Relaxed crystal structures

Lu2CoIn (Fm-3m), relaxed in r2SCAN:
{"group": "Fm-3m", "cell": {"a": 7.031}, "sites": [["Lu", "8c", 0.25, 0.25, 0.25], ["Co", "4a", 0, 0, 0], ["In", "4b", 0.5, 0.5, 0.5]]}

Lu2CoIn (Fm-3m), no spin, relaxed in r2SCAN:
{"group": "Fm-3m", "cell": {"a": 6.937}, "sites": [["Lu", "8c", 0.25, 0.25, 0.25], ["Co", "4a", 0, 0, 0], ["In", "4b", 0.5, 0.5, 0.5]]}

Ta6InGa (Pm-3), relaxed in r2SCAN:
{"group": "Pm-3", "cell": {"a": 5.232}, "sites": [["Ta", "6f", 0.2526, 0, 0.5], ["In", "1a", 0, 0, 0], ["Ga", "1b", 0.5, 0.5, 0.5]]}

Hf2MnIn (Fm-3m), relaxed in r2SCAN:
{"group": "Fm-3m", "cell": {"a": 6.85}, "sites": [["Hf", "8c", 0.25, 0.25, 0.25], ["Mn", "4a", 0, 0, 0], ["In", "4b", 0.5, 0.5, 0.5]]}

HfIn (P4/mmm), no spin, relaxed in r2SCAN:
{"group": "P4/mmm", "cell": {"a": 3.1, "c": 4.442}, "sites": [["Hf", "1a", 0, 0, 0], ["In", "1d", 0.5, 0.5, 0.5]]}

Hf6CoIn (P4/mmm), relaxed in r2SCAN:
{"group": "P4/mmm", "cell": {"a": 3.142, "c": 16.658}, "sites": [["Co", "1a", 0, 0, 0], ["Hf", "2h", 0.5, 0.5, 0.0967], ["Hf", "2g", 0, 0, 0.2288], ["Hf", "2h", 0.5, 0.5, 0.3628], ["In", "1b", 0, 0, 0.5]]}

Hf6CoIn (P4mm), relaxed in r2SCAN:
{"group": "P4mm", "cell": {"a": 3.149, "c": 16.659}, "sites": [["Co", "1a", 0, 0, 0], ["Hf", "1b", 0.5, 0.5, 0.0982], ["Hf", "1a", 0, 0, 0.2277], ["In", "1b", 0.5, 0.5, 0.3658], ["Hf", "1a", 0, 0, 0.5037], ["Hf", "1b", 0.5, 0.5, 0.6353], ["Hf", "1a", 0, 0, 0.7734], ["Hf", "1b", 0.5, 0.5, 0.9039]]}

Hf3W3In2 (P4/mmm), relaxed in r2SCAN:
{"group": "P4/mmm", "cell": {"a": 3.163, "c": 15.664}, "sites": [["W", "1a", 0, 0, 0], ["W", "2h", 0.5, 0.5, 0.1], ["Hf", "2g", 0, 0, 0.2155], ["In", "2h", 0.5, 0.5, 0.3625], ["Hf", "1b", 0, 0, 0.5]]}

Hf5TaFeIn (P4mm), relaxed in r2SCAN:
{"group": "P4mm", "cell": {"a": 3.134, "c": 16.39}, "sites": [["Fe", "1a", 0, 0, 0], ["Hf", "1b", 0.5, 0.5, 0.1041], ["Hf", "1a", 0, 0, 0.2363], ["In", "1b", 0.5, 0.5, 0.3772], ["Hf", "1a", 0, 0, 0.5176], ["Hf", "1b", 0.5, 0.5, 0.6523], ["Hf", "1a", 0, 0, 0.7918], ["Ta", "1b", 0.5, 0.5, 0.9155]]}
